Relaxed surfaces of AgGe20O36 (P-1)

Miller indices refer to the conventional cell with roughly a = 25.5 Å, b = 4.4 Å, c = 5.3 Å, alpha = 90.0°, beta = 95.4°, gamma = 89.1°. A slab's termination, or an adsorbate's site, needn't be the most stable one. Unless it was free, the lattice is the bulk crystal's, which may come from another functional.

A (100) slab (2 Ag, 40 Ge and 72 O atoms), relaxed in r2SCAN:
114
Lattice="0.0121 5.2896 0 -8.8391 0 0 0 0 39.8544" pbc="T T F"
Ag -4.304 1.569 7.518
Ge -1.923 1.31 9.033
Ge -6.35 1.283 9.132
Ge -8.518 3.914 9.108
Ge -4.002 3.944 9.077
O -7.691 0.211 9.823
O -7.096 2.876 9.818
O -2.648 2.897 9.835
O -3.207 0.211 9.876
O -4.946 4.1 10.745
O -5.404 1.448 10.767
O -0.971 1.464 10.776
O -0.523 4.099 10.798
Ge -8.521 0.304 11.527
Ge -4.074 0.281 11.53
Ge -6.261 2.945 11.521
Ge -1.833 2.925 11.532
O -7.619 1.802 12.249
O -3.206 1.794 12.248
O -7.13 4.45 12.245
O -2.719 4.428 12.265
O -4.935 0.37 13.185
O -0.513 0.37 13.195
O -5.403 3.019 13.179
O -0.988 3.01 13.198
Ge -8.479 1.871 13.925
Ge -4.061 1.87 13.922
Ge -6.275 4.516 13.92
Ge -1.853 4.511 13.928
O -7.136 0.73 14.657
O -2.718 0.728 14.659
O -7.619 3.374 14.657
O -3.202 3.37 14.661
O -4.925 1.937 15.585
O -0.5 1.936 15.591
O -5.409 4.582 15.585
O -0.99 4.581 15.591
Ge -6.274 0.794 16.325
Ge -1.856 0.796 16.326
Ge -8.479 3.439 16.327
Ge -4.062 3.439 16.326
O -7.129 2.299 17.06
O -2.711 2.299 17.061
O -7.617 4.944 17.059
O -3.199 4.943 17.059
O -5.416 0.862 17.99
O -0.997 0.861 17.991
O -4.918 3.507 17.991
O -0.497 3.506 17.992
Ge -6.271 2.365 18.727
Ge -1.851 2.365 18.727
Ge -8.474 5.01 18.727
Ge -4.054 5.01 18.726
O -7.624 1.224 19.462
O -3.205 1.224 19.461
O -7.125 3.87 19.462
O -2.705 3.87 19.462
O -5.411 2.431 20.392
O -0.992 2.431 20.393
O -4.912 5.077 20.393
O -0.492 5.077 20.393
Ge -8.482 1.291 21.128
Ge -4.062 1.291 21.128
Ge -6.265 3.936 21.128
Ge -1.845 3.936 21.128
O -7.132 0.15 21.864
O -2.712 0.15 21.863
O -7.618 2.794 21.864
O -3.2 2.795 21.862
O -4.919 1.357 22.795
O -0.498 1.358 22.795
O -5.407 4.002 22.795
O -0.986 4.002 22.794
Ge -6.274 0.217 23.529
Ge -1.853 0.216 23.528
Ge -8.474 2.862 23.529
Ge -4.057 2.861 23.528
O -7.127 1.719 24.27
O -2.707 1.72 24.264
O -7.611 4.363 24.269
O -3.197 4.365 24.263
O -5.412 0.282 25.197
O -0.991 0.283 25.196
O -4.917 2.927 25.197
O -0.495 2.931 25.193
Ge -6.261 1.785 25.935
Ge -1.843 1.79 25.926
Ge -8.475 4.431 25.933
Ge -4.057 4.43 25.929
O -7.613 0.641 26.67
O -3.196 0.642 26.659
O -7.133 3.282 26.675
O -2.708 3.291 26.656
O -5.406 1.851 27.609
O -0.978 1.873 27.589
O -4.916 4.499 27.605
O -0.49 4.506 27.607
Ge -8.474 0.731 28.324
Ge -4.027 0.707 28.327
Ge -6.275 3.356 28.333
Ge -1.864 3.376 28.323
O -7.59 2.201 29.11
O -3.174 2.202 29.056
O -2.726 4.837 29.078
O -7.132 4.853 29.087
O -4.857 0.801 30.031
O -0.502 0.801 29.978
O -5.439 3.425 30.036
O -1.049 3.404 30.019
Ge -4.018 2.387 30.747
Ge -6.186 5.018 30.723
Ge -8.534 2.357 30.778
Ge -1.774 4.991 30.822
Ag -8.231 4.732 32.336

A (010) slab (3 Ag, 60 Ge and 108 O atoms), relaxed in r2SCAN with the first 57 atoms held:
171
Lattice="5.2896 0 0 -2.3916 25.455 0 0 0 27.3071" pbc="T T F"
O 4.348 9.22 11.619
O 4.947 1.977 11.692
O 1.226 4.381 11.676
O 2.796 6.777 11.652
O 1.553 17.83 11.748
O 3.134 20.227 11.737
O -0.585 22.629 11.724
O 0.985 25.03 11.708
O 0.015 15.396 11.826
Ge -0.274 3.648 12.539
Ge 1.297 6.05 12.53
Ge 2.876 8.447 12.489
Ge 3.721 14.632 12.548
Ge 3.445 1.246 12.556
Ge -0.792 10.915 12.579
Ge 0.052 17.1 12.638
Ge 1.631 19.497 12.597
Ge 3.203 21.899 12.587
Ge -0.517 24.301 12.571
O 2.913 10.151 13.301
O 1.943 0.517 13.419
O 3.514 2.918 13.403
O -0.206 5.321 13.39
O 1.375 7.717 13.378
O -2.019 23.571 13.434
O -1.419 16.327 13.507
O 0.132 18.77 13.475
O 1.702 21.166 13.45
O 4.589 0.521 13.912
O 0.87 2.923 13.896
O 2.442 5.321 13.877
O 4.013 7.734 13.858
O 0.316 10.114 13.862
O 2.786 18.771 13.95
O -0.942 21.173 13.943
O 0.628 23.575 13.927
O 1.222 16.371 13.953
Ge 3.944 6.064 14.728
Ge 0.228 8.458 14.735
Ge 1.874 10.879 14.696
Ge 0.805 1.262 14.765
Ge 2.376 3.662 14.751
Ag -1.176 12.789 14.773
Ge 2.71 17.12 14.811
Ge -1.005 19.514 14.818
Ge 0.562 21.916 14.795
Ge 2.133 24.316 14.781
Ge 1.064 14.699 14.85
O 2.31 2.003 15.619
O 3.88 4.405 15.603
O 0.152 6.807 15.597
O 1.717 9.207 15.593
O 2.068 22.655 15.65
O -1.651 25.057 15.634
O 2.623 15.464 15.684
O -1.075 17.844 15.688
O 0.496 20.257 15.669
O 4.224 8.884 7.016
O 2.528 6.678 7.097
O -0.14 15.848 7.08
O 4.726 2.046 7.174
O 0.963 4.41 7.159
O 1.461 18.085 7.225
O 2.995 20.424 7.219
O -0.754 22.781 7.203
O 0.79 25.141 7.188
Ge -0.899 10.551 7.708
Ge 3.626 15.14 7.726
Ge 2.93 8.149 8.01
Ge -0.235 3.525 8.145
Ge 1.301 5.885 8.139
Ge 3.514 1.162 8.158
Ge 0.227 17.196 8.196
Ge 1.779 19.539 8.207
Ge -1.968 21.891 8.19
Ge -0.424 24.254 8.173
O 2.687 9.956 8.529
O 1.825 0.555 8.939
O 3.383 2.931 8.927
O -0.355 5.304 8.923
O 1.219 7.657 8.858
O -1.455 16.554 8.971
O 0.065 18.883 8.992
O 1.606 21.258 8.967
O -2.125 23.631 8.953
O 0.137 10.084 9.376
O 4.538 0.516 9.539
O 0.809 2.9 9.524
O 2.372 5.28 9.51
O 3.919 7.668 9.482
O 1.238 16.377 9.487
Ag 3.399 13.052 9.562
O 2.751 18.827 9.591
O -0.976 21.202 9.572
O 0.584 23.589 9.555
Ge 1.822 10.739 9.959
Ge 2.363 3.618 10.341
Ge 3.935 6.01 10.33
Ge 0.196 8.426 10.259
Ge 0.799 1.226 10.356
Ge 1.027 14.673 10.37
Ge 2.725 17.115 10.396
Ge -0.994 19.506 10.41
Ge 0.566 21.901 10.388
Ge 2.132 24.29 10.372
O 1.703 9.191 11.087
O 2.3 1.964 11.203
O 3.865 4.358 11.196
O 0.139 6.776 11.175
O 2.636 15.439 11.202
O 0.499 20.239 11.249
O 2.066 22.63 11.231
O -1.657 25.024 11.217
O -1.067 17.826 11.261
O 4.953 2 16.108
O 1.227 4.394 16.088
O 2.794 6.794 16.079
O 4.35 9.224 16.114
O 3.15 20.273 16.145
O -0.572 22.67 16.135
O 0.996 25.062 16.123
O 1.569 17.86 16.174
O 0.051 15.4 16.31
Ge 3.757 14.413 16.718
Ge -0.273 3.661 16.95
Ge 1.294 6.05 16.934
Ge 3.454 1.27 16.967
Ge 2.867 8.448 16.955
Ge 1.669 19.53 17.016
Ge 3.225 21.939 16.997
Ge -0.501 24.333 16.982
Ge 0.089 17.118 17.111
Ge -0.841 10.846 17.186
O 1.905 0.581 17.789
O 3.465 2.964 17.775
O -0.262 5.343 17.761
O 1.294 7.723 17.76
O 2.778 10.112 17.805
O 1.688 21.265 17.817
O -2.047 23.653 17.801
O 0.144 18.882 17.857
O -1.319 16.446 18.023
O 4.485 0.631 18.391
O 0.752 3.006 18.373
O 2.306 5.378 18.354
O 3.885 7.734 18.38
O 2.749 18.97 18.436
O -1.01 21.338 18.415
O 0.539 23.71 18.405
O 1.292 16.586 18.472
O 0.069 10.063 18.63
Ag 2.651 13.144 18.739
Ge 2.43 3.612 19.147
Ge 3.973 5.97 19.13
Ge 0.889 1.25 19.163
Ge 0.303 8.252 19.208
Ge 2.981 17.294 19.242
Ge -0.827 19.642 19.216
Ge 0.708 21.985 19.189
Ge 2.246 24.343 19.178
Ge 1.76 10.642 19.366
Ge 1.182 15.208 19.71
O 2.1 2.152 20.138
O 3.634 4.512 20.125
O -0.089 6.799 20.154
O 1.595 9.046 20.187
O -1.14 18.239 20.244
O 0.376 20.559 20.194
O 1.919 22.893 20.166
O -1.832 25.249 20.153
O 2.547 16.061 20.476

A (30-1) slab (3 Ag, 60 Ge and 108 O atoms), relaxed in r2SCAN with the first 82 atoms held:
171
Lattice="4.4196 0 0 -0.2078 28.8019 0 0 0 29.5956" pbc="T T F"
O 0.876 3.705 11.472
Ge 4.238 22.423 11.542
O 3.408 12.348 11.641
O 0.878 0.837 11.732
Ge 4.244 19.567 11.807
O 3.104 5.191 11.875
O 0.671 26.785 11.999
O 3.092 2.306 12.103
Ge 4.242 16.711 12.069
Ge 4.269 13.859 12.34
O 0.676 23.927 12.263
O 2.88 28.256 12.369
Ge 2.132 6.752 12.534
O 0.681 21.07 12.526
O 2.885 25.397 12.63
Ge 4.25 10.949 12.661
Ge 2.243 3.814 12.812
O 0.685 18.213 12.79
O 2.889 22.54 12.894
O 0.699 15.36 13.046
Ge 2.223 0.956 13.086
O 2.894 19.683 13.159
O 0.716 12.507 13.306
O 2.901 16.825 13.422
Ge 2.026 26.9 13.351
O 1.42 5.331 13.576
Ge 2.029 24.043 13.615
Ag 4.346 8.213 13.747
O 2.91 13.967 13.698
O 1.362 2.459 13.796
O 2.852 11.096 13.918
Ge 2.035 21.186 13.88
Ge 2.038 18.329 14.143
O 1.163 28.404 14.072
O 3.556 3.92 14.189
O 1.17 25.546 14.336
O 3.573 1.067 14.449
Ge 2.049 15.471 14.408
O 1.175 22.689 14.6
Ge 2.029 12.613 14.682
O 3.379 27.016 14.705
Ge 0.022 5.478 14.833
O 1.18 19.832 14.864
Ge 2.14 9.674 14.96
O 3.383 24.158 14.968
O 1.184 16.973 15.126
Ge 0.003 2.568 15.155
O 3.388 21.302 15.232
O 1.18 14.12 15.392
Ge -0.178 28.517 15.426
O 3.393 18.444 15.496
O 1.168 11.235 15.62
Ge -0.18 25.661 15.687
O 3.394 15.589 15.763
O 0.864 4.079 15.854
O 3.396 12.721 16.023
Ge 4.246 22.805 15.953
O 0.888 1.23 16.147
Ge 4.25 19.948 16.217
O 3.42 9.873 16.316
O 0.682 27.164 16.406
O 3.116 2.716 16.55
Ge 4.256 17.092 16.482
Ge 4.254 14.236 16.744
O 0.683 24.31 16.674
O 2.896 28.633 16.778
O 0.688 21.452 16.937
Ge 4.281 11.384 17.014
O 2.892 25.781 17.044
Ge 2.145 4.277 17.209
O 0.693 18.595 17.201
Ge 4.263 8.474 17.336
O 2.897 22.922 17.305
Ge 2.255 1.339 17.487
O 0.698 15.738 17.465
O 2.901 20.064 17.569
O 0.711 12.885 17.721
O 2.906 17.207 17.834
Ge 2.027 27.283 17.761
O 0.728 10.032 17.981
Ge 2.038 24.425 18.026
O 2.913 14.35 18.097
O 3 7.196 6.872
O 2.841 4.463 7.276
Ge 2.033 8.635 7.257
O 2.816 1.741 7.607
Ge 3.696 15.023 7.675
O 2.635 27.746 7.869
Ge 2.363 5.978 8.07
O 2.635 24.936 8.125
O 1.073 7.354 8.299
O 2.635 22.117 8.383
Ge 2.281 3.239 8.456
O 0.819 15.034 8.462
O 2.653 19.299 8.638
Ge 2.312 0.443 8.718
O 1.223 4.763 9.033
O 2.861 16.493 8.997
Ge 2.11 26.438 8.973
O 2.927 13.76 9.21
Ge 2.112 23.621 9.23
O 1.217 1.974 9.355
O 3.448 6.308 9.497
Ge 2.112 20.8 9.493
O 1.022 27.956 9.607
O 3.501 3.479 9.82
Ge 2.169 17.99 9.77
Ge 0.214 7.946 9.868
Ag 2.441 9.679 9.865
Ge 1.883 15.158 9.912
O 1.03 25.126 9.87
O 3.516 0.645 10.086
O 1.034 22.294 10.129
Ge 2.221 12.366 10.163
O 3.316 26.606 10.345
Ge -0.013 5.027 10.449
O 1.053 19.466 10.389
O 3.321 23.767 10.601
O 1.097 16.693 10.654
Ge 0.021 2.176 10.768
O 1.151 13.744 10.932
O 3.33 20.924 10.859
Ge -0.189 28.124 11.025
O 0.858 6.577 11.065
O 3.346 18.1 11.14
Ge -0.18 25.273 11.29
O 3.368 15.232 11.372
O 1.393 2.824 18.253
Ge 2.043 21.574 18.28
O 2.903 11.503 18.36
O 1.128 28.754 18.432
Ge 2.046 18.722 18.543
O 1.117 25.907 18.702
O 2.962 8.589 18.785
Ge 2.05 15.871 18.804
O 3.498 1.371 18.923
O 1.122 23.065 18.965
Ge 2.059 13.019 19.072
O 1.128 20.225 19.226
O 3.253 27.363 19.175
Ge 2.013 10.143 19.352
O 3.25 24.533 19.441
O 1.131 17.384 19.488
Ge 0.092 2.811 19.693
O 1.132 14.546 19.749
O 3.257 21.7 19.7
Ge 0.133 0.007 19.816
Ag 0.539 5.589 19.756
O 1.111 11.734 20.023
O 3.26 18.866 19.96
Ge 2.787 7.082 20.051
Ge -0.093 26.003 20.079
O 3.262 16.039 20.222
Ge -0.085 23.187 20.342
O 1.131 8.933 20.388
O 3.254 13.243 20.509
Ge -0.08 20.37 20.599
O 0.71 1.448 20.704
O 3.228 10.526 20.725
Ge -0.078 17.556 20.857
O 0.442 27.482 20.925
Ge -0.072 14.755 21.117
O 0.438 24.68 21.185
Ge -0.076 11.987 21.391
O 0.443 21.866 21.445
Ge 4.27 9.297 21.523
O 3.363 7.833 21.666
O 0.447 19.053 21.704
O 0.45 16.248 21.967
O 0.462 13.458 22.247
O 0.366 10.645 22.556

A (30-1) slab (5 Ag, 100 Ge and 180 O atoms), relaxed in r2SCAN with the first 82 atoms held:
285
Lattice="4.4196 0 0 -0.2078 28.8019 0 0 0 38.9452" pbc="T T F"
O 0.888 1.23 16.147
Ge 4.25 19.948 16.217
O 3.42 9.873 16.316
O 0.682 27.164 16.406
O 3.116 2.716 16.55
Ge 4.256 17.092 16.482
Ge 4.254 14.236 16.744
O 0.683 24.31 16.674
O 2.896 28.633 16.778
O 0.688 21.452 16.937
Ge 4.281 11.384 17.014
O 2.892 25.781 17.044
Ge 2.145 4.277 17.209
O 0.693 18.595 17.201
Ge 4.263 8.474 17.336
O 2.897 22.922 17.305
Ge 2.255 1.339 17.487
O 0.698 15.738 17.465
O 2.901 20.064 17.569
O 0.711 12.885 17.721
O 2.906 17.207 17.834
Ge 2.027 27.283 17.761
O 0.728 10.032 17.981
Ge 2.038 24.425 18.026
O 2.913 14.35 18.097
O 1.432 2.856 18.251
Ge 2.041 21.568 18.29
Ag 4.358 5.738 18.422
O 2.922 11.492 18.373
O 1.167 28.786 18.471
O 2.864 8.621 18.593
Ge 2.047 18.711 18.555
O 1.175 25.929 18.747
Ge 2.05 15.854 18.818
O 3.568 1.445 18.863
O 1.182 23.071 19.01
Ge 2.061 12.995 19.083
O 3.377 27.394 19.123
O 1.187 20.214 19.275
Ge 2.041 10.138 19.357
O 3.391 24.541 19.38
Ge 0.034 3.003 19.508
O 1.192 17.357 19.539
Ge 2.152 7.199 19.635
O 3.395 21.683 19.643
Ge 0.015 0.093 19.83
O 1.196 14.498 19.8
O 3.4 18.826 19.907
O 1.192 11.645 20.067
Ge -0.166 26.042 20.101
O 3.405 15.969 20.171
O 1.18 8.76 20.295
O 3.406 13.114 20.438
Ge 4.252 23.186 20.362
O 0.876 1.604 20.528
Ge 4.258 20.33 20.628
O 3.408 10.246 20.698
O 0.692 27.557 20.822
Ge 4.262 17.473 20.891
O 3.432 7.398 20.991
O 0.694 24.689 21.081
O 3.128 0.241 21.224
Ge 4.268 14.617 21.157
O 0.695 21.835 21.348
Ge 4.266 11.761 21.418
O 2.909 26.158 21.453
O 0.7 18.977 21.612
Ge 4.293 8.908 21.689
O 2.904 23.306 21.719
Ge 2.157 1.802 21.884
O 0.705 16.12 21.876
Ge 4.275 5.999 22.011
O 2.909 20.447 21.98
O 0.71 13.263 22.139
O 2.913 17.589 22.244
Ge 2.059 27.666 22.162
O 0.723 10.409 22.396
Ge 2.039 24.808 22.436
O 2.918 14.732 22.509
O 0.74 7.557 22.656
Ge 2.05 21.949 22.701
O 2.925 11.875 22.772
O 3.095 7.088 6.729
Ge 1.986 8.461 7.034
O 2.937 4.292 7.135
O 2.854 1.584 7.526
Ge 3.616 15.182 7.572
Ge 2.472 5.826 7.88
O 2.657 27.64 7.858
O 1.111 7.112 8.092
O 2.653 24.875 8.141
Ge 2.331 3.091 8.332
O 0.763 15.153 8.329
O 2.656 22.098 8.41
Ge 2.33 0.333 8.687
O 2.664 19.322 8.66
O 1.277 4.571 8.854
O 2.83 16.561 8.964
Ge 2.12 26.364 8.985
O 2.881 13.897 9.105
Ag 1.982 10.034 9.201
O 1.256 1.821 9.282
O 3.499 6.116 9.347
Ge 2.122 23.585 9.259
Ge 2.128 20.805 9.531
O 1.04 27.849 9.601
O 3.541 3.304 9.716
Ge 0.364 7.76 9.678
Ge 1.787 15.246 9.79
Ge 2.173 18.037 9.801
O 1.039 25.061 9.887
Ge 2.147 12.49 10.007
O 3.537 0.527 10.068
O 1.045 22.266 10.159
Ge 0.06 4.831 10.256
O 1.064 19.476 10.423
O 3.324 26.529 10.368
O 1.074 16.735 10.628
O 3.329 23.724 10.64
Ge 0.062 2.032 10.71
O 1.105 13.844 10.825
O 0.959 6.362 10.864
O 3.342 20.91 10.905
Ge -0.168 28.025 11.03
O 3.348 18.117 11.173
O 0.941 3.56 11.347
Ge -0.168 25.212 11.318
Ag 3.13 8.88 11.369
O 3.349 15.286 11.358
O 3.369 12.434 11.471
Ge 4.253 22.395 11.588
O 0.914 0.726 11.715
O 3.215 5.02 11.724
Ge 4.274 19.571 11.864
O 0.696 26.711 12.018
O 3.139 2.202 12.08
Ge 4.233 16.716 12.077
Ge 2.276 6.566 12.154
Ge 4.237 13.925 12.24
O 0.697 23.886 12.293
O 2.909 28.188 12.399
Ge 4.09 11.044 12.518
O 0.703 21.064 12.563
Ge 2.28 3.721 12.727
O 2.905 25.355 12.674
O 0.704 18.21 12.807
O 2.908 22.521 12.94
O 0.724 15.374 13.023
Ge 2.246 0.898 13.085
O 0.688 12.504 13.175
O 2.912 19.684 13.204
O 1.461 5.32 13.356
Ge 2.041 26.86 13.38
O 2.919 16.841 13.458
O 2.905 13.963 13.667
Ge 2.043 24.019 13.652
O 1.375 2.421 13.75
O 2.845 11.116 13.904
Ge 2.05 21.177 13.918
O 3.572 3.89 14.124
O 1.17 28.373 14.08
Ge 2.044 18.323 14.169
Ge 2.05 15.471 14.391
O 1.173 25.524 14.357
O 3.581 1.05 14.452
Ge 2.015 12.632 14.64
O 1.178 22.677 14.626
Ge 0.084 5.468 14.679
O 3.382 27.001 14.723
O 1.178 19.827 14.88
Ge 2.071 9.714 15.008
O 3.385 24.149 14.991
Ge 0.009 2.567 15.139
O 1.179 16.968 15.133
O 3.389 21.301 15.252
O 1.164 14.117 15.36
Ge -0.174 28.512 15.433
O 3.39 18.446 15.512
O 1.147 11.273 15.597
Ge -0.179 25.656 15.701
O 0.89 4.098 15.773
O 3.389 15.584 15.764
O 3.385 12.723 16.02
Ge 4.249 22.802 15.97
O 1.44 0.37 22.927
Ge 2.054 19.095 22.957
O 2.932 9.009 23.056
Ge 2.057 16.239 23.219
O 1.182 26.324 23.159
O 2.882 6.131 23.323
O 1.185 23.457 23.413
Ge 2.059 13.381 23.484
O 3.376 27.773 23.569
Ag 0.089 3.184 23.719
O 1.191 20.597 23.668
Ge 2.07 10.517 23.754
O 3.39 24.928 23.804
O 1.194 17.742 23.929
O 3.401 22.074 24.046
Ge 2.038 7.655 24.057
Ge 0.074 0.493 24.206
O 1.197 14.888 24.193
O 3.404 19.215 24.296
Ge 2.203 4.731 24.412
O 1.199 12.029 24.457
O 3.405 16.362 24.558
Ge -0.18 26.415 24.553
O 1.189 9.176 24.738
O 3.407 13.508 24.825
Ge -0.149 23.577 24.782
O 1.17 6.288 25.017
Ge 4.268 20.72 25.015
O 3.404 10.654 25.107
Ge 4.269 17.867 25.272
O 0.652 27.952 25.29
O 3.399 7.781 25.408
Ge 4.271 15.017 25.534
O 0.715 25.077 25.505
O 0.718 22.211 25.73
Ge 4.275 12.165 25.805
O 3.392 4.919 25.857
O 0.714 19.363 25.981
O 2.929 26.545 25.952
Ge 4.266 9.309 26.092
O 2.928 23.68 26.134
O 0.713 16.518 26.242
Ge 4.288 6.457 26.439
O 2.925 20.824 26.367
O 0.716 13.674 26.507
O 2.922 17.984 26.624
Ge 1.964 28.058 26.675
O 0.716 10.827 26.784
O 2.923 15.147 26.888
Ge 2.088 25.174 26.91
Ge 4.261 3.527 26.977
O 0.727 7.986 27.082
Ge 2.075 22.318 27.093
O 2.924 12.31 27.16
Ge 2.061 19.48 27.338
O 0.782 5.129 27.425
O 2.928 9.467 27.459
Ge 2.06 16.646 27.597
O 1.195 26.632 27.665
O 2.929 6.621 27.811
O 1.157 23.78 27.788
Ge 2.061 13.814 27.863
O 1.145 20.956 28.022
Ge 2.061 10.982 28.142
O 1.138 18.131 28.276
O 3.318 25.194 28.329
O 2.982 3.714 28.355
Ge 2.069 8.144 28.46
O 1.137 15.308 28.537
O 3.289 22.399 28.517
Ge 2.008 5.282 28.841
O 1.135 12.489 28.808
O 3.273 19.588 28.762
O 3.269 16.777 29.023
O 1.132 9.673 29.098
Ge -0.106 26.649 29.14
Ag 0.682 0.819 29.205
Ge -0.034 23.84 29.185
O 3.268 13.966 29.288
O 1.099 6.885 29.433
Ge -0.065 21.047 29.406
Ge 2.911 2.16 29.61
O 3.268 11.165 29.567
Ge -0.067 18.252 29.66
O 1.094 4.107 29.872
O 3.255 8.394 29.906
Ge -0.068 15.456 29.92
O 0.544 25.263 30.096
O 3.203 5.695 30.221
Ge -0.07 12.665 30.186
O 0.476 22.508 30.276
Ge -0.067 9.887 30.477
O 0.465 19.732 30.51
Ge 4.344 7.145 30.817
O 0.465 16.943 30.765
Ge 4.262 4.472 31.025
O 0.464 14.155 31.029
O 3.36 3.007 31.21
O 0.463 11.38 31.311
O 0.473 8.625 31.637
O 0.377 5.839 32.019

A (010) slab (3 Ag, 60 Ge and 108 O atoms), relaxed in r2SCAN with the first 76 atoms held:
171
Lattice="5.2896 0 0 -2.3916 25.455 0 0 0 28.5866" pbc="T T F"
Ge 2.876 8.447 11.53
Ge 3.445 1.246 11.596
Ge -0.274 3.648 11.58
Ge 1.297 6.05 11.57
Ge -0.792 10.915 11.619
Ge 3.721 14.632 11.588
Ge 1.631 19.497 11.638
Ge 3.203 21.899 11.628
Ge -0.517 24.301 11.611
Ge 0.052 17.1 11.678
O 2.913 10.151 12.341
O 3.514 2.918 12.444
O -0.206 5.321 12.43
O 1.375 7.717 12.419
O 1.943 0.517 12.459
O -1.419 16.327 12.548
O 0.132 18.77 12.515
O 1.702 21.166 12.491
O -2.019 23.571 12.475
O 0.87 2.923 12.937
O 2.442 5.321 12.918
O 4.013 7.734 12.899
O 0.316 10.114 12.903
O 4.589 0.521 12.952
O 1.222 16.371 12.993
O 2.786 18.771 12.99
O -0.942 21.173 12.983
O 0.628 23.575 12.967
Ge 1.874 10.879 13.737
Ge 0.805 1.262 13.805
Ge 2.376 3.662 13.791
Ge 3.944 6.064 13.769
Ge 0.228 8.458 13.776
Ag -1.176 12.789 13.814
Ge 0.562 21.916 13.836
Ge 2.133 24.316 13.822
Ge 1.064 14.699 13.89
Ge 2.71 17.12 13.851
Ge -1.005 19.514 13.858
O 3.88 4.405 14.644
O 0.152 6.807 14.637
O 1.717 9.207 14.634
O 2.31 2.003 14.66
O 2.623 15.464 14.724
O -1.075 17.844 14.728
O 0.496 20.257 14.709
O 2.068 22.655 14.69
O -1.651 25.057 14.675
O 1.236 4.412 15.136
O 2.806 6.808 15.112
O 4.358 9.251 15.079
O 4.957 2.007 15.152
O 1.563 17.861 15.208
O 3.144 20.257 15.197
O -0.575 22.66 15.183
O 0.995 25.061 15.168
O 0.025 15.427 15.286
Ge 2.886 8.478 15.949
Ge 3.456 1.277 16.016
Ge -0.264 3.679 15.999
Ge 1.307 6.081 15.99
Ge -0.782 10.946 16.039
Ge 3.731 14.663 16.008
Ge 3.213 21.93 16.047
Ge -0.507 24.332 16.031
Ge 0.062 17.131 16.097
Ge 1.641 19.528 16.057
O -0.196 5.351 16.85
O 1.385 7.748 16.838
O 2.923 10.182 16.76
O 1.953 0.548 16.879
O 3.524 2.949 16.863
O 0.142 18.801 16.935
O 1.712 21.197 16.91
O -2.009 23.601 16.894
O -1.409 16.358 16.967
Ge -0.685 10.987 7.411
O 3.086 10.162 7.787
O 0.45 9.584 8.148
O 4.773 0.33 8.428
O 1.029 2.698 8.412
O 2.569 5.06 8.398
O 4.171 7.37 8.366
O 0.831 23.417 8.443
O 1.391 16.428 8.471
O 3.035 18.699 8.459
O -0.712 21.043 8.459
Ge 1.891 10.535 9.039
Ge 0.699 1.238 9.401
Ge 2.243 3.605 9.385
Ge 3.794 5.955 9.369
Ge 0.063 8.289 9.376
Ge 1.149 14.876 9.359
Ge 2.658 17.251 9.448
Ge 0.496 21.951 9.43
Ge 2.047 24.321 9.416
Ag 0.242 12.461 9.521
Ge -1.046 19.577 9.454
O 1.718 8.949 10.089
O 2.811 15.427 10.141
O 2.409 1.878 10.171
O 3.973 4.254 10.15
O 0.223 6.628 10.181
O -0.957 17.794 10.248
O 0.62 20.173 10.222
O 2.179 22.56 10.205
O -1.546 24.947 10.188
O 4.322 9.168 10.619
O 2.84 6.707 10.744
O 4.992 1.934 10.775
O 1.269 4.324 10.763
O 1.622 17.826 10.839
O 3.19 20.215 10.815
O -0.533 22.604 10.803
O 1.033 24.998 10.788
O 0.093 15.402 10.873
O 2.446 5.295 17.302
O 4.594 0.554 17.375
O 0.865 2.947 17.364
O 3.992 7.749 17.372
O 2.805 18.811 17.418
O -0.923 21.224 17.394
O 0.639 23.616 17.386
O 0.255 10.103 17.488
O 1.238 16.414 17.52
Ag -0.186 12.995 17.665
Ge 3.95 6.021 18.122
Ge 0.806 1.28 18.218
Ge 2.374 3.659 18.2
Ge 1.885 10.888 18.201
Ge 0.58 21.962 18.247
Ge 2.142 24.349 18.233
Ge 0.13 8.483 18.333
Ge 2.761 17.168 18.329
Ge -0.986 19.576 18.257
Ge 1.122 14.919 18.67
O 2.358 1.983 19.036
O 3.932 4.349 19.007
O 0.162 6.748 19.06
O -0.967 17.918 19.11
O 0.576 20.303 19.078
O 2.136 22.679 19.064
O -1.594 25.059 19.05
O 1.669 9.186 19.181
O 2.804 15.514 19.232
O 2.83 6.577 19.473
O 5.071 1.937 19.649
O 1.333 4.307 19.637
O 1.731 17.933 19.739
O 3.305 20.28 19.668
O -0.437 22.65 19.664
O 1.118 25.023 19.653
O 4.322 9.027 19.825
O 0.246 15.635 20.112
Ge 2.828 8.223 20.158
Ge 3.374 1.324 20.421
Ge 4.918 3.684 20.404
Ge 1.183 6.019 20.405
Ge 3.185 22.061 20.444
Ge -0.566 24.42 20.434
Ge 1.653 19.705 20.451
Ge 0.016 17.457 20.593
Ge 3.805 15.083 20.978
O 2.158 0.443 21.406
O 3.697 2.81 21.389
O -0.042 5.169 21.393
O 1.73 7.487 21.372
O 1.989 21.18 21.432
O -1.778 23.54 21.418
O 0.427 18.926 21.5
O -1.286 16.764 21.6
